Relaxed structures from a DFT study of Al(acac)Cl adsorbed on Al/Ir-terminated IrAl(110)

They can include metastable forms and reference structures, such as a clean host or a free molecule. Learned potentials proposed many of the starting structures, and made any amorphous part.

A slab (Al33C5ClH7Ir32O2), relaxed in rev-vdW-DF2 with the first 32 atoms held:
80
Lattice="10.4141 0 0 -3.4714 9.8185 0 0 0 25" pbc="T T F"
Ir 0.868 1.227 6
Al 3.471 1.227 6
Ir 6.075 1.227 6
Al 8.678 1.227 6
Al 0 3.682 6
Ir 2.603 3.682 6
Al 5.207 3.682 6
Ir 7.81 3.682 6
Ir -0.868 6.136 6
Al 1.736 6.136 6
Ir 4.339 6.136 6
Al 6.943 6.136 6
Al -1.736 8.591 6
Ir 0.868 8.591 6
Al 3.471 8.591 6
Ir 6.075 8.591 6
Al 0 0 8.126
Ir 2.603 0 8.126
Al 5.207 0 8.126
Ir 7.81 0 8.126
Ir -0.868 2.455 8.126
Al 1.736 2.455 8.126
Ir 4.339 2.455 8.126
Al 6.943 2.455 8.126
Al -1.736 4.909 8.126
Ir 0.868 4.909 8.126
Al 3.471 4.909 8.126
Ir 6.075 4.909 8.126
Ir -2.603 7.364 8.126
Al 0 7.364 8.126
Ir 2.603 7.364 8.126
Al 5.207 7.364 8.126
Ir 0.836 1.249 10.205
Al 3.457 1.214 10.237
Ir 6.092 1.213 10.217
Ir 2.597 3.687 10.185
Ir -0.868 6.128 10.202
Al 1.75 6.148 10.247
Ir 4.355 6.137 10.194
Ir 0.878 8.586 10.189
Ir 6.046 8.601 10.215
Al 8.684 1.225 10.323
Al 0 3.691 10.296
Al 5.199 3.693 10.267
Ir 7.837 3.674 10.252
Al 6.95 6.143 10.267
Al -1.735 8.586 10.27
Al 3.483 8.588 10.317
Ir 4.263 2.431 12.228
Al 6.844 2.461 12.336
Ir 6.046 4.934 12.325
Ir 0.907 4.96 12.255
Ir -2.58 7.33 12.275
Ir 2.591 7.332 12.29
Ir -0.833 9.811 12.264
Ir 7.899 0.052 12.441
Al -3.384 9.739 12.445
Ir -0.701 2.383 12.465
Al 1.782 2.453 12.491
Al 3.502 4.911 12.545
Al -0.006 7.373 12.545
Al 5.19 7.365 12.546
Al 1.746 9.76 12.457
Al -1.72 4.908 12.69
O 6.717 2.22 14.179
C 7.687 1.142 14.361
C 9.04 1.759 14.499
O 8.498 4.223 14.509
C -0.996 3.14 14.555
Al 6.645 4.042 14.563
H 9.77 1.088 14.966
H 0.668 4.452 15.005
H 0.962 2.733 15.403
C 0.204 3.529 15.383
H 2.812 9.668 15.381
C 7.276 0.29 15.546
H 4.519 9.289 15.702
H -0.142 3.717 16.414
H 7.236 0.912 16.46
Cl 5.87 4.429 16.499

A slab (Al33C5ClH7Ir32O2), relaxed in rev-vdW-DF2 with the first 32 atoms held:
80
Lattice="10.4141 0 0 -3.4714 9.8185 0 0 0 25" pbc="T T F"
Ir 0.868 1.227 6
Al 3.471 1.227 6
Ir 6.075 1.227 6
Al 8.678 1.227 6
Al 0 3.682 6
Ir 2.603 3.682 6
Al 5.207 3.682 6
Ir 7.81 3.682 6
Ir -0.868 6.136 6
Al 1.736 6.136 6
Ir 4.339 6.136 6
Al 6.943 6.136 6
Al -1.736 8.591 6
Ir 0.868 8.591 6
Al 3.471 8.591 6
Ir 6.075 8.591 6
Al 0 0 8.126
Ir 2.603 0 8.126
Al 5.207 0 8.126
Ir 7.81 0 8.126
Ir -0.868 2.455 8.126
Al 1.736 2.455 8.126
Ir 4.339 2.455 8.126
Al 6.943 2.455 8.126
Al -1.736 4.909 8.126
Ir 0.868 4.909 8.126
Al 3.471 4.909 8.126
Ir 6.075 4.909 8.126
Ir -2.603 7.364 8.126
Al 0 7.364 8.126
Ir 2.603 7.364 8.126
Al 5.207 7.364 8.126
Ir 6.091 1.216 10.216
Ir 0.852 1.253 10.211
Ir 2.617 3.663 10.209
Ir 7.826 3.677 10.224
Ir -0.863 6.133 10.191
Ir 4.327 6.142 10.19
Al 6.944 6.156 10.24
Ir 0.866 8.59 10.196
Ir 6.04 8.614 10.205
Al 3.464 1.221 10.267
Al 8.692 1.235 10.317
Al 0.009 3.677 10.317
Al 5.194 3.686 10.287
Al 1.732 6.12 10.258
Al -1.742 8.591 10.275
Al 3.459 8.578 10.296
Ir 6.055 5.008 12.24
Ir 0.893 4.933 12.293
Ir 2.561 7.318 12.277
Ir 7.799 7.338 12.269
Ir -0.853 9.814 12.275
Ir 4.328 2.446 12.356
Ir 9.536 2.363 12.442
Al 6.907 2.527 12.358
Al -3.404 9.771 12.441
Al 1.747 9.807 12.45
Ir 4.387 9.804 12.395
Al -1.682 4.923 12.459
Al -0.032 7.362 12.547
Al 5.183 7.38 12.511
Al 1.731 2.472 12.56
Al 3.476 4.882 12.563
O 7.141 2.826 14.183
C 8.447 2.179 14.361
C 8.203 0.692 14.507
Al 5.385 2.378 14.635
H 9.1 0.166 14.855
C 7.018 0.123 15.102
O 5.884 0.734 15.274
H 2.775 7.949 15.344
H -1.113 3.881 15.399
H 4.557 8.06 15.508
C 9.149 2.804 15.552
H -0.281 2.34 15.707
C 3.607 8.571 15.708
Cl 4.62 3.501 16.276
H 8.539 2.659 16.463
H 3.478 8.687 16.797

A slab (Al33C5ClH7Ir32O2), relaxed in rev-vdW-DF2 with the first 32 atoms held:
80
Lattice="10.4141 0 0 -3.4714 9.8185 0 0 0 25" pbc="T T F"
Ir 0.868 1.227 6
Al 3.471 1.227 6
Ir 6.075 1.227 6
Al 8.678 1.227 6
Al 0 3.682 6
Ir 2.603 3.682 6
Al 5.207 3.682 6
Ir 7.81 3.682 6
Ir -0.868 6.136 6
Al 1.736 6.136 6
Ir 4.339 6.136 6
Al 6.943 6.136 6
Al -1.736 8.591 6
Ir 0.868 8.591 6
Al 3.471 8.591 6
Ir 6.075 8.591 6
Al 0 0 8.126
Ir 2.603 0 8.126
Al 5.207 0 8.126
Ir 7.81 0 8.126
Ir -0.868 2.455 8.126
Al 1.736 2.455 8.126
Ir 4.339 2.455 8.126
Al 6.943 2.455 8.126
Al -1.736 4.909 8.126
Ir 0.868 4.909 8.126
Al 3.471 4.909 8.126
Ir 6.075 4.909 8.126
Ir -2.603 7.364 8.126
Al 0 7.364 8.126
Ir 2.603 7.364 8.126
Al 5.207 7.364 8.126
Ir 0.852 1.241 10.214
Ir 6.073 1.231 10.234
Ir 2.627 3.659 10.195
Ir 7.826 3.674 10.23
Ir -0.862 6.131 10.192
Ir 4.335 6.136 10.187
Al 6.951 6.158 10.239
Ir 0.862 8.6 10.21
Ir 6.057 8.6 10.181
Al 3.482 1.226 10.299
Al 8.68 1.239 10.287
Al 0.009 3.685 10.293
Al 5.205 3.681 10.303
Al 1.737 6.13 10.251
Al -1.746 8.584 10.262
Al 3.448 8.573 10.256
Ir 6.091 5.022 12.246
Ir 0.892 4.941 12.271
Ir 2.579 7.34 12.265
Ir 7.8 7.353 12.272
Ir -0.91 9.798 12.266
Ir 4.344 9.805 12.29
Al 1.742 2.478 12.447
Ir 4.302 2.485 12.386
Ir 9.531 2.462 12.359
Al 6.888 2.561 12.505
Al 3.487 4.931 12.481
Al -1.703 4.952 12.504
Al -0.025 7.357 12.515
Al 6.92 9.753 12.473
Al 5.192 7.418 12.56
Al 1.735 9.777 12.641
O 6.595 2.318 14.349
C 5.136 2.085 14.383
Al 7.773 0.915 14.53
C 4.844 0.663 14.824
H 3.77 0.451 14.881
Cl 9.602 2.073 15.041
H 4.829 4.111 15.114
C 4.57 3.081 15.397
H 3.478 2.991 15.47
H 2.076 7.519 15.578
C 2.171 9.642 15.603
O 6.937 0.005 15.814
H 0.539 8.297 16.07
C 1.631 8.358 16.145
H 5.011 2.866 16.389
H 1.943 8.242 17.193

A slab (Al33C5ClH7Ir32O2), relaxed in rev-vdW-DF2 with the first 32 atoms held:
80
Lattice="10.4141 0 0 -3.4714 9.8185 0 0 0 25" pbc="T T F"
Ir 0.868 1.227 6
Al 3.471 1.227 6
Ir 6.075 1.227 6
Al 8.678 1.227 6
Al 0 3.682 6
Ir 2.603 3.682 6
Al 5.207 3.682 6
Ir 7.81 3.682 6
Ir -0.868 6.136 6
Al 1.736 6.136 6
Ir 4.339 6.136 6
Al 6.943 6.136 6
Al -1.736 8.591 6
Ir 0.868 8.591 6
Al 3.471 8.591 6
Ir 6.075 8.591 6
Al 0 0 8.126
Ir 2.603 0 8.126
Al 5.207 0 8.126
Ir 7.81 0 8.126
Ir -0.868 2.455 8.126
Al 1.736 2.455 8.126
Ir 4.339 2.455 8.126
Al 6.943 2.455 8.126
Al -1.736 4.909 8.126
Ir 0.868 4.909 8.126
Al 3.471 4.909 8.126
Ir 6.075 4.909 8.126
Ir -2.603 7.364 8.126
Al 0 7.364 8.126
Ir 2.603 7.364 8.126
Al 5.207 7.364 8.126
Ir 6.075 1.219 10.189
Ir 0.823 1.253 10.236
Ir 2.585 3.701 10.188
Ir 7.854 3.656 10.245
Ir -0.853 6.124 10.202
Ir 4.341 6.139 10.193
Ir 0.868 8.597 10.2
Ir 6.07 8.589 10.191
Al 3.464 1.231 10.263
Al 8.673 1.218 10.313
Al -0.017 3.68 10.334
Al 5.202 3.683 10.259
Al 6.957 6.13 10.275
Al 1.749 6.164 10.251
Al -1.733 8.584 10.265
Al 3.471 8.59 10.258
Ir 2.586 0.008 12.272
Ir 4.338 2.455 12.261
Ir 6.084 4.896 12.262
Ir 0.903 4.961 12.317
Ir -2.59 7.352 12.273
Ir 2.62 7.384 12.267
Ir 4.306 9.767 12.287
Al 6.898 2.424 12.396
Al 1.776 2.496 12.402
Al 6.929 9.758 12.427
Ir 9.511 2.438 12.51
Al 3.48 4.905 12.522
Al 5.218 7.337 12.524
Al -0.009 7.38 12.518
Al 1.707 9.816 12.534
Al -1.746 4.98 12.766
C 8.796 3.075 14.542
C -0.555 2.095 14.747
O -1.354 4.455 14.676
Al 0.435 5.026 14.698
H 9.488 1.087 14.95
H 6.658 3.381 14.857
H 2.061 0.796 15.032
H 7.211 1.687 15.112
C 7.481 2.747 15.222
C 0.693 2.373 15.398
O 1.145 3.567 15.555
C 1.53 1.25 15.9
Cl 0.551 6.702 16.017
H 0.924 0.448 16.344
H 7.61 2.97 16.296
H 2.282 1.615 16.609

A slab (Al33C5ClH7Ir32O2), relaxed in rev-vdW-DF2 with the first 32 atoms held:
80
Lattice="10.4141 0 0 -3.4714 9.8185 0 0 0 25" pbc="T T F"
Ir 0.868 1.227 6
Al 3.471 1.227 6
Ir 6.075 1.227 6
Al 8.678 1.227 6
Al 0 3.682 6
Ir 2.603 3.682 6
Al 5.207 3.682 6
Ir 7.81 3.682 6
Ir -0.868 6.136 6
Al 1.736 6.136 6
Ir 4.339 6.136 6
Al 6.943 6.136 6
Al -1.736 8.591 6
Ir 0.868 8.591 6
Al 3.471 8.591 6
Ir 6.075 8.591 6
Al 0 0 8.126
Ir 2.603 0 8.126
Al 5.207 0 8.126
Ir 7.81 0 8.126
Ir -0.868 2.455 8.126
Al 1.736 2.455 8.126
Ir 4.339 2.455 8.126
Al 6.943 2.455 8.126
Al -1.736 4.909 8.126
Ir 0.868 4.909 8.126
Al 3.471 4.909 8.126
Ir 6.075 4.909 8.126
Ir -2.603 7.364 8.126
Al 0 7.364 8.126
Ir 2.603 7.364 8.126
Al 5.207 7.364 8.126
Ir 0.877 1.222 10.242
Ir 6.068 1.232 10.191
Ir 2.607 3.675 10.216
Ir 7.83 3.672 10.183
Ir -0.866 6.141 10.197
Ir 4.336 6.138 10.189
Al 6.944 6.127 10.248
Ir 0.832 8.605 10.194
Ir 6.08 8.593 10.215
Al 3.458 1.225 10.302
Al 8.68 1.215 10.263
Al 0.016 3.693 10.279
Al 5.225 3.699 10.259
Al 1.734 6.144 10.257
Al -1.741 8.602 10.317
Al 3.458 8.583 10.257
Ir 4.303 9.809 12.248
Ir 4.391 2.501 12.255
Ir 9.528 2.458 12.299
Ir 0.893 4.943 12.271
Ir 6.098 4.929 12.268
Ir 7.787 7.301 12.267
Ir 2.593 7.35 12.265
Ir 2.687 0.033 12.42
Al 1.758 9.789 12.44
Al 6.984 2.493 12.513
Al -1.724 4.874 12.543
Al 3.5 4.938 12.52
Al 5.173 7.34 12.501
Al -0.013 7.375 12.509
Al 1.737 2.495 12.645
Al 6.92 9.749 12.616
O 10.141 0.067 14.543
C 2.478 0.756 14.507
O 1.626 1.974 14.467
H 4.249 2.051 14.549
Al -0.227 1.928 14.61
C 3.787 1.227 15.137
H 4.517 0.407 15.218
C -1.577 9.496 15.34
C -2.886 9.197 15.402
H 6.391 7.405 15.59
H -0.878 8.919 15.951
H 3.582 1.626 16.147
C 6.867 8.165 16.237
Cl 9.449 2.66 16.459
H 7.59 7.664 16.892
H 6.072 8.616 16.852
